Relaxed surfaces of Hg5Te4Se (R3m)

Miller indices refer to the conventional cell with roughly a = 4.7 Å, c = 56.9 Å. A slab's termination, or an adsorbate's site, needn't be the most stable one. Unless it was free, the lattice is the bulk crystal's, which may come from another functional.

A (0 1 -1 20) slab (25 Hg, 5 Se and 20 Te atoms), relaxed in r2SCAN+rVV10 with the first 10 atoms held:
50
Lattice="4.5637 0 0 0 32.2567 0 0 0 23.6456" pbc="T T F"
Hg 0 6.248 11.69
Te 2.282 7.884 11.723
Hg 0 12.735 11.74
Se 2.282 1.482 11.793
Te 2.282 14.383 11.79
Hg 0 19.235 11.809
Te 2.282 20.881 11.857
Hg 0 25.734 11.877
Te 2.282 27.377 11.92
Hg 0 32.241 11.956
Te 2.282 14.533 6.896
Te 2.282 1.714 7.048
Te 2.282 21.032 6.962
Te 2.282 27.51 7.017
Se 2.282 7.608 7.285
Hg 0 13.19 7.704
Hg 0 19.696 7.783
Hg 0 26.185 7.846
Hg 0 0.386 7.893
Hg 0 6.518 8.03
Hg 2.282 9.37 9.252
Hg 2.282 15.873 9.345
Te 0 11.04 9.428
Hg 2.282 22.37 9.412
Hg 2.282 2.991 9.523
Te 0 17.567 9.532
Hg 2.282 28.853 9.468
Te 0 24.064 9.612
Se 0 4.474 9.683
Te 0 30.543 9.676
Te 0 4.546 13.957
Te 0 10.991 13.974
Se 0 30.53 14.031
Hg 2.282 2.868 14.13
Te 0 17.504 14.059
Hg 2.282 9.295 14.216
Te 0 24.123 14.209
Hg 2.282 29.059 14.217
Hg 2.282 15.829 14.303
Hg 2.282 22.417 14.314
Hg 0 0.223 15.758
Hg 0 6.607 15.777
Hg 0 13.063 15.783
Hg 0 19.616 15.831
Hg 0 26.444 15.77
Se 2.282 27.609 16.427
Te 2.282 1.521 16.584
Te 2.282 7.927 16.641
Te 2.282 14.369 16.67
Te 2.282 20.927 16.685
